Relaxed surfaces of Sr3Ru2O7 (I4/mmm)

Miller indices refer to the conventional cell with roughly a = 3.9 Å, c = 20.3 Å. A slab's termination, or an adsorbate's site, needn't be the most stable one. Unless it was free, the lattice is the bulk crystal's, which may come from another functional.

A (001) slab (42 O, 12 Ru and 18 Sr atoms, net moment 24.2 μB), relaxed in r2SCAN:
72
Lattice="5.5743 0 0 2.7871 8.3614 0 0 0 33.4758" pbc="T T F"
O 0.056 0.066 7.676
O 2.828 2.768 7.7
O 5.493 5.492 7.675
Sr 2.75 0.028 7.946
Sr 2.835 5.554 7.931
Sr 5.567 2.781 7.96
O 6.957 6.972 9.503
O 1.5 4.27 9.632
Ru 5.591 5.563 9.638
Ru 8.351 8.352 9.642
O 4.095 1.3 9.706
O 1.314 1.462 9.714
Ru 2.792 2.781 9.666
O 4.171 6.945 9.661
O 4.283 4.081 9.755
O 2.745 2.792 11.642
O 5.669 5.628 11.631
O 8.315 8.276 11.632
Sr 5.578 2.77 11.679
Sr 2.801 5.559 11.662
Sr 5.571 8.35 11.667
O 4.182 4.177 13.536
O 1.407 1.368 13.574
O 4.195 1.392 13.567
Ru 2.791 2.778 13.623
O 1.392 4.166 13.633
Ru 5.58 5.565 13.63
O 4.178 6.95 13.594
Ru 2.788 8.346 13.628
O 6.964 6.963 13.692
Sr 2.782 0.001 15.385
Sr 5.573 2.771 15.384
Sr 2.803 5.556 15.387
O 0.026 0.024 15.623
O 2.822 2.77 15.621
O 5.526 5.533 15.624
O 5.624 2.744 17.824
O 2.743 5.601 17.824
O 5.579 8.348 17.827
Sr 2.779 2.764 18.062
Sr 5.59 5.575 18.06
Sr 2.792 8.353 18.064
O 4.186 4.173 19.742
O 4.194 1.376 19.841
Ru 5.575 2.781 19.818
Ru 2.793 5.56 19.819
O 4.173 6.968 19.848
Ru 5.578 8.351 19.824
O 1.404 1.396 19.896
O 1.4 4.168 19.861
O 6.962 6.943 19.899
Sr 2.78 2.773 21.784
O 5.494 2.849 21.816
O 2.872 5.489 21.816
Sr 5.587 5.567 21.783
Sr 2.791 8.351 21.767
O 5.581 8.356 21.805
O 1.303 1.298 23.706
O 7.063 7.041 23.707
O 4.084 1.479 23.787
Ru 5.563 2.777 23.808
O 1.399 4.169 23.781
Ru 2.806 5.565 23.807
O 4.282 6.865 23.776
Ru 5.578 8.352 23.78
O 4.186 4.173 23.961
Sr 2.744 2.752 25.511
Sr 5.625 5.594 25.509
Sr 2.791 8.352 25.486
O 5.574 8.349 25.747
O 5.657 2.699 25.772
O 2.715 5.644 25.771
